Relaxed crystal structures

BaSb2 (P21/m), relaxed in PBE:
{"group": "P2_1/m", "cell": {"a": 11.788, "b": 4.445, "c": 12.618, "beta": 100.7}, "sites": [["Ba", "2e", 0.0618, 0.25, 0.268], ["Ba", "2e", 0.3771, 0.25, 0.5839], ["Ba", "2e", 0.7129, 0.25, 0.9436], ["Sb", "2e", 0.0538, 0.25, 0.95], ["Sb", "2e", 0.07, 0.25, 0.5529], ["Sb", "2e", 0.396, 0.25, 0.8649], ["Sb", "2e", 0.4145, 0.25, 0.2673], ["Sb", "2e", 0.7021, 0.25, 0.6407], ["Sb", "2e", 0.7495, 0.25, 0.2329]]}

BaZn2Sb2 (Pnma), relaxed in PBE:
{"group": "Pnma", "cell": {"a": 10.669, "b": 4.557, "c": 11.715}, "sites": [["Ba", "4c", 0.2472, 0.25, 0.3205], ["Zn", "4c", 0.0547, 0.25, 0.6201], ["Zn", "4c", 0.097, 0.25, 0.0475], ["Sb", "4c", 0.4741, 0.25, 0.6623], ["Sb", "4c", 0.3498, 0.25, 0.0349]]}

Ba2AgAuSb2 (P-6m2), relaxed in PBE:
{"group": "P-6m2", "cell": {"a": 4.857, "c": 9.404}, "sites": [["Ba", "2g", 0, 0, 0.2513], ["Ag", "1c", "1/3", "2/3", 0], ["Sb", "1e", "2/3", "1/3", 0], ["Au", "1f", "2/3", "1/3", 0.5], ["Sb", "1d", "1/3", "2/3", 0.5]]}

Ba3Ag2AuSb3 (Cmcm), relaxed in PBE:
{"group": "Cmcm", "cell": {"a": 14.6, "b": 8.428, "c": 9.387}, "sites": [["Ba", "4a", 0, 0, 0], ["Ba", "8e", 0.336, 0, 0], ["Au", "4c", 0, 0.3329, 0.25], ["Ag", "8g", 0.333, 0.3337, 0.25], ["Sb", "4c", 0, 0.6662, 0.25], ["Sb", "8g", 0.3337, 0.6672, 0.25]]}

BaCd2Sb2 (P-3m1), relaxed in PBE:
{"group": "P-3m1", "cell": {"a": 4.86, "c": 8.145}, "sites": [["Ba", "1a", 0, 0, 0], ["Cd", "2d", "1/3", "2/3", 0.6325], ["Sb", "2d", "1/3", "2/3", 0.2622]]}

Ba2MgCd3Sb4 (P3m1), relaxed in PBE:
{"group": "P3m1", "cell": {"a": 4.844, "c": 16.327}, "sites": [["Ba", "1a", 0, 0, 0], ["Ba", "1a", 0, 0, 0.4999], ["Sb", "1b", "1/3", "2/3", 0.131], ["Cd", "1c", "2/3", "1/3", 0.1839], ["Cd", "1b", "1/3", "2/3", 0.3158], ["Sb", "1c", "2/3", "1/3", 0.3687], ["Sb", "1b", "1/3", "2/3", 0.6315], ["Cd", "1c", "2/3", "1/3", 0.6861], ["Mg", "1b", "1/3", "2/3", 0.8119], ["Sb", "1c", "2/3", "1/3", 0.8675]]}

Ba3Mg4Cd2Sb6 (P-3m1), relaxed in PBE:
{"group": "P-3m1", "cell": {"a": 4.828, "c": 24.521}, "sites": [["Ba", "2c", 0, 0, 0.1667], ["Ba", "1b", 0, 0, 0.5], ["Cd", "2d", "1/3", "2/3", 0.0438], ["Sb", "2d", "1/3", "2/3", 0.9205], ["Sb", "2d", "1/3", "2/3", 0.2558], ["Mg", "2d", "1/3", "2/3", 0.3748], ["Mg", "2d", "1/3", "2/3", 0.7081], ["Sb", "2d", "1/3", "2/3", 0.5891]]}

BaMgHgSb2 (P3m1), relaxed in PBE:
{"group": "P3m1", "cell": {"a": 4.838, "c": 8.159}, "sites": [["Ba", "1a", 0, 0, 0], ["Sb", "1b", "1/3", "2/3", 0.2647], ["Hg", "1c", "2/3", "1/3", 0.3675], ["Mg", "1b", "1/3", "2/3", 0.6258], ["Sb", "1c", "2/3", "1/3", 0.7374]]}
